Relaxed structures: F-43m BP(100) on I-42d CuInTe2(001)

4 cells of BP(100) on 1 of CuInTe2(001), with [011] along [100]; the film is strained by −3.0% and −3.0% in the plane and +1.7% along its normal. The learned potential PET-MAD placed the film on the substrate, for up to three pairs of terminations. DFT then relaxed up to 6 Å on each side of the interface, with the rest of the substrate held and the rest of the film rigid, and the same atoms of each slab alone.

The interface (40 B, 8 Cu, 8 In, 40 P and 16 Te atoms), relaxed in r2SCAN+rVV10:
112
Lattice="6.2088 0 0 0 6.2088 0 0 0 64" pbc="T T F"
Te 1.667 4.446 7.505
Cu 0.487 3.672 9.534
In 2.628 5.711 9.624
Te 1.563 1.746 10.941
Te 4.738 4.439 10.992
Cu 3.118 3.091 12.512
In 0.004 0.044 12.561
Te 4.444 1.552 14.088
Te 1.765 4.657 14.088
Cu 3.104 0 15.639
In 0 3.104 15.639
Te 1.552 1.34 17.19
Te 4.657 4.869 17.19
Cu 0 0 18.741
In 3.104 3.104 18.741
Te 4.869 1.552 20.291
Te 1.34 4.657 20.291
In 3.104 0 21.842
Cu 0 3.104 21.842
Te 1.552 1.765 23.393
Te 4.657 4.444 23.393
In 0 0 24.944
Cu 3.104 3.104 24.944
Te 4.444 1.552 26.494
Te 1.765 4.657 26.494
Cu 3.106 0.027 28.016
In 0 3.054 28.063
Te 1.706 1.484 29.63
Te 4.655 4.9 29.556
Cu 0.4 5.942 30.923
In 2.548 3.909 31.272
Te 5.976 2.683 32.913
P 6.17 5.265 32.98
P 2.878 2.289 33.271
B 1.383 2.472 34.434
B 4.371 2.514 34.421
B 5.116 5.56 34.614
B 0.755 5.516 34.653
P 4.505 0.926 35.529
P 1.278 0.901 35.555
P 1.296 3.984 35.628
P 4.489 4.032 35.596
B 2.894 0.888 36.649
B 2.896 4.046 36.706
B 5.99 0.958 36.779
B 5.989 3.953 36.812
P 2.895 2.458 37.838
P 2.888 5.58 37.865
P 5.989 5.566 37.882
P 5.986 2.45 37.959
B 1.355 2.459 39.038
B 4.419 2.456 39.045
B 1.335 5.573 39.026
B 4.437 5.571 39.027
P 1.335 0.91 40.181
P 4.439 0.91 40.181
P 1.335 4.014 40.181
P 4.439 4.014 40.181
B 2.887 0.91 41.331
B 5.991 0.91 41.331
B 2.887 4.014 41.331
B 5.991 4.014 41.331
P 2.887 2.462 42.481
P 5.991 2.462 42.481
P 2.887 5.566 42.481
P 5.991 5.566 42.481
B 1.335 2.462 43.632
B 4.439 2.462 43.632
B 1.335 5.566 43.632
B 4.439 5.566 43.632
P 1.335 0.91 44.782
P 4.439 0.91 44.782
P 1.335 4.014 44.782
P 4.439 4.014 44.782
B 2.887 0.91 45.932
B 5.991 0.91 45.932
B 2.887 4.014 45.932
B 5.991 4.014 45.932
P 2.887 2.462 47.083
P 5.991 2.462 47.083
P 2.887 5.566 47.083
P 5.991 5.566 47.083
B 1.335 2.462 48.233
B 4.439 2.462 48.233
B 1.335 5.566 48.233
B 4.439 5.566 48.233
P 1.335 0.91 49.383
P 4.439 0.91 49.383
P 1.335 4.014 49.383
P 4.439 4.014 49.383
B 2.887 0.91 50.534
B 5.991 0.91 50.534
B 2.887 4.014 50.534
B 5.991 4.014 50.534
P 2.886 2.462 51.659
P 5.991 2.462 51.707
P 2.886 5.567 51.707
P 5.99 5.567 51.659
B 1.382 2.464 52.83
B 4.39 2.464 52.829
B 1.286 5.568 52.829
B 4.486 5.569 52.83
P 1.333 0.912 54.002
P 4.438 0.912 54.001
P 1.334 4.016 54.001
P 4.437 4.017 54.002
B 2.886 0.431 55.001
B 5.991 1.392 55.005
B 5.991 3.535 55.001
B 2.886 4.497 55.005
P 5.984 2.465 56.511
P 2.88 5.569 56.511

The strained slab of F-43m BP(100) alone (40 B and 40 P atoms), relaxed in r2SCAN+rVV10:
80
Lattice="6.2088 0 0 0 6.2088 0 0 0 38.4" pbc="T T F"
P 2.868 1.909 7.535
P 5.972 5.014 7.535
B 1.802 2.442 8.951
B 3.934 2.442 8.951
B 0.829 5.546 8.951
B 4.906 5.546 8.951
P 1.247 0.906 9.983
P 4.489 0.906 9.983
P 1.384 4.01 9.983
P 4.351 4.011 9.983
B 2.868 0.881 11.101
B 5.972 3.986 11.101
B 5.972 0.986 11.197
B 2.868 4.091 11.197
P 2.868 2.474 12.271
P 5.972 2.499 12.338
P 2.868 5.604 12.338
P 5.972 5.579 12.271
B 1.329 2.488 13.45
B 4.407 2.488 13.451
B 1.302 5.593 13.45
B 4.433 5.593 13.451
P 1.316 0.935 14.598
P 4.42 0.935 14.598
P 1.316 4.04 14.598
P 4.42 4.04 14.598
B 2.868 0.935 15.748
B 5.972 0.935 15.748
B 2.868 4.04 15.748
B 5.972 4.04 15.748
P 2.868 2.487 16.899
P 5.972 2.487 16.899
P 2.868 5.592 16.899
P 5.972 5.592 16.899
B 1.316 2.487 18.049
B 4.42 2.487 18.049
B 1.316 5.592 18.049
B 4.42 5.592 18.049
P 1.316 0.935 19.199
P 4.42 0.935 19.199
P 1.316 4.04 19.199
P 4.42 4.04 19.199
B 2.868 0.935 20.35
B 5.972 0.935 20.35
B 2.868 4.04 20.35
B 5.972 4.04 20.35
P 2.868 2.487 21.5
P 5.972 2.487 21.5
P 2.868 5.592 21.5
P 5.972 5.592 21.5
B 1.316 2.487 22.65
B 4.42 2.487 22.65
B 1.316 5.592 22.65
B 4.42 5.592 22.65
P 1.316 0.935 23.801
P 4.42 0.935 23.801
P 1.316 4.04 23.801
P 4.42 4.04 23.801
B 2.868 0.935 24.951
B 5.972 0.935 24.951
B 2.868 4.04 24.951
B 5.972 4.04 24.951
P 2.867 2.488 26.076
P 5.972 2.488 26.125
P 2.867 5.592 26.125
P 5.971 5.592 26.076
B 1.363 2.489 27.247
B 4.372 2.489 27.247
B 1.267 5.594 27.247
B 4.467 5.594 27.247
P 1.314 0.938 28.419
P 4.419 0.937 28.418
P 1.315 4.042 28.418
P 4.418 4.042 28.419
B 2.867 0.456 29.419
B 5.972 1.417 29.423
B 5.972 3.561 29.419
B 2.868 4.522 29.423
P 5.965 2.49 30.928
P 2.861 5.595 30.928

The interface (40 B, 8 Cu, 8 In, 40 P and 16 Te atoms), relaxed in r2SCAN+rVV10:
112
Lattice="6.2088 0 0 0 6.2088 0 0 0 60.48" pbc="T T F"
Te 1.667 4.446 6.58
Cu 0.487 3.672 8.61
In 2.628 5.711 8.699
Te 1.563 1.746 10.016
Te 4.738 4.439 10.068
In 0.004 0.044 11.637
Cu 3.118 3.091 11.588
Te 4.444 1.552 13.163
Te 1.765 4.657 13.163
Cu 3.104 0 14.714
In 0 3.104 14.714
Te 1.552 1.34 16.265
Te 4.657 4.869 16.265
Cu 0 0 17.816
In 3.104 3.104 17.816
Te 4.869 1.552 19.367
Te 1.34 4.657 19.367
In 3.104 0 20.917
Cu 0 3.104 20.917
Te 1.552 1.765 22.468
Te 4.657 4.444 22.468
In 0 0 24.019
Cu 3.104 3.104 24.019
Te 4.444 1.552 25.57
Te 1.765 4.657 25.57
In 0.009 3.08 27.058
Cu 3.302 6.055 27.108
Te 4.704 4.654 28.722
Te 1.781 1.749 28.773
Cu 0.384 6.115 29.835
In 1.228 3.781 30.781
Te 4.226 0.719 31.107
B 1.044 6.028 31.734
B 4.257 2.648 32.167
P 2.65 3.109 32.883
P 5.872 3.117 32.854
P 2.482 6.199 32.922
P 5.841 6.181 32.955
B 2.591 1.542 34.044
B 5.788 1.547 34.048
B 2.68 4.645 34.046
B 5.729 4.622 34.064
P 4.192 1.536 35.165
P 1.089 1.552 35.232
P 1.1 4.649 35.193
P 4.2 4.638 35.211
B 4.192 3.081 36.342
B 4.205 6.201 36.338
B 1.091 3.106 36.362
B 1.101 6.195 36.351
P 2.647 3.092 37.498
P 5.744 3.094 37.495
P 2.655 6.199 37.494
P 5.753 6.199 37.493
B 2.647 1.541 38.641
B 5.752 1.541 38.641
B 2.647 4.646 38.641
B 5.752 4.646 38.641
P 1.095 1.541 39.792
P 4.199 1.541 39.792
P 1.095 4.646 39.792
P 4.199 4.646 39.792
B 1.095 3.094 40.942
B 4.199 3.094 40.942
B 1.095 6.198 40.942
B 4.199 6.198 40.942
P 2.647 3.094 42.092
P 5.752 3.094 42.092
P 2.647 6.198 42.092
P 5.752 6.198 42.092
B 2.647 1.541 43.243
B 5.752 1.541 43.243
B 2.647 4.646 43.243
B 5.752 4.646 43.243
P 1.095 1.541 44.393
P 4.199 1.541 44.393
P 1.095 4.646 44.393
P 4.199 4.646 44.393
B 1.095 3.094 45.543
B 4.199 3.094 45.543
B 1.095 6.198 45.543
B 4.199 6.198 45.543
P 2.647 3.094 46.694
P 5.752 3.094 46.694
P 2.647 6.198 46.694
P 5.752 6.198 46.694
B 2.647 1.541 47.844
B 5.752 1.541 47.844
B 2.647 4.646 47.844
B 5.752 4.646 47.844
P 1.095 1.541 48.994
P 4.199 1.541 48.994
P 1.095 4.646 48.994
P 4.199 4.646 48.994
B 1.095 3.093 50.139
B 4.2 3.094 50.145
B 1.095 6.199 50.145
B 4.2 6.198 50.139
P 2.646 3.093 51.285
P 5.755 3.093 51.286
P 2.651 6.197 51.286
P 5.75 6.198 51.285
B 2.649 1.543 52.446
B 5.75 1.541 52.448
B 2.646 4.645 52.448
B 5.754 4.647 52.446
P 1.095 1.358 53.648
P 4.199 4.463 53.648
P 4.198 1.717 53.653
P 1.094 4.821 53.653
B 1.088 3.089 53.959
B 4.192 6.194 53.959

The strained slab of F-43m BP(100) alone (40 B and 40 P atoms), relaxed in r2SCAN+rVV10:
80
Lattice="6.2088 0 0 0 6.2088 0 0 0 34.56" pbc="T T F"
B 1.133 0.079 6.649
B 4.237 3.183 6.649
P 2.869 0.078 6.837
P 5.606 0.079 6.84
P 2.502 3.183 6.84
P 5.973 3.183 6.837
B 2.681 1.63 8.086
B 5.785 1.632 8.086
B 2.681 4.736 8.086
B 5.785 4.734 8.085
P 1.129 1.629 9.233
P 4.233 1.633 9.233
P 1.128 4.738 9.233
P 4.233 4.733 9.233
B 1.128 0.079 10.385
B 4.233 0.079 10.382
B 1.129 3.183 10.381
B 4.233 3.183 10.385
P 2.681 0.079 11.53
P 5.785 0.079 11.53
P 2.68 3.183 11.53
P 5.786 3.183 11.53
B 2.68 1.631 12.677
B 5.785 1.631 12.677
B 2.68 4.735 12.677
B 5.785 4.735 12.677
P 1.128 1.631 13.828
P 4.233 1.631 13.828
P 1.128 4.735 13.828
P 4.233 4.735 13.828
B 1.128 0.079 14.978
B 4.233 0.079 14.978
B 1.128 3.183 14.978
B 4.233 3.183 14.978
P 2.68 0.079 16.128
P 5.785 0.079 16.128
P 2.68 3.183 16.128
P 5.785 3.183 16.128
B 2.68 1.631 17.279
B 5.785 1.631 17.279
B 2.68 4.735 17.279
B 5.785 4.735 17.279
P 1.128 1.631 18.429
P 4.233 1.631 18.429
P 1.128 4.735 18.429
P 4.233 4.735 18.429
B 1.128 0.079 19.58
B 4.233 0.079 19.58
B 1.128 3.183 19.58
B 4.233 3.183 19.58
P 2.68 0.079 20.73
P 5.785 0.079 20.73
P 2.68 3.183 20.73
P 5.785 3.183 20.73
B 2.68 1.631 21.88
B 5.785 1.631 21.88
B 2.68 4.735 21.88
B 5.785 4.735 21.88
P 1.128 1.631 23.031
P 4.233 1.631 23.031
P 1.128 4.735 23.031
P 4.233 4.735 23.031
B 1.129 0.08 24.181
B 4.233 0.079 24.175
B 1.129 3.183 24.175
B 4.233 3.184 24.181
P 2.684 0.078 25.322
P 5.784 0.078 25.321
P 2.679 3.183 25.321
P 5.788 3.182 25.322
B 2.683 1.633 26.482
B 5.784 1.63 26.484
B 2.679 4.735 26.484
B 5.787 4.737 26.482
P 1.128 1.448 27.684
P 4.231 1.806 27.69
P 4.232 4.552 27.684
P 1.127 4.911 27.69
B 4.226 0.075 27.995
B 1.121 3.179 27.995
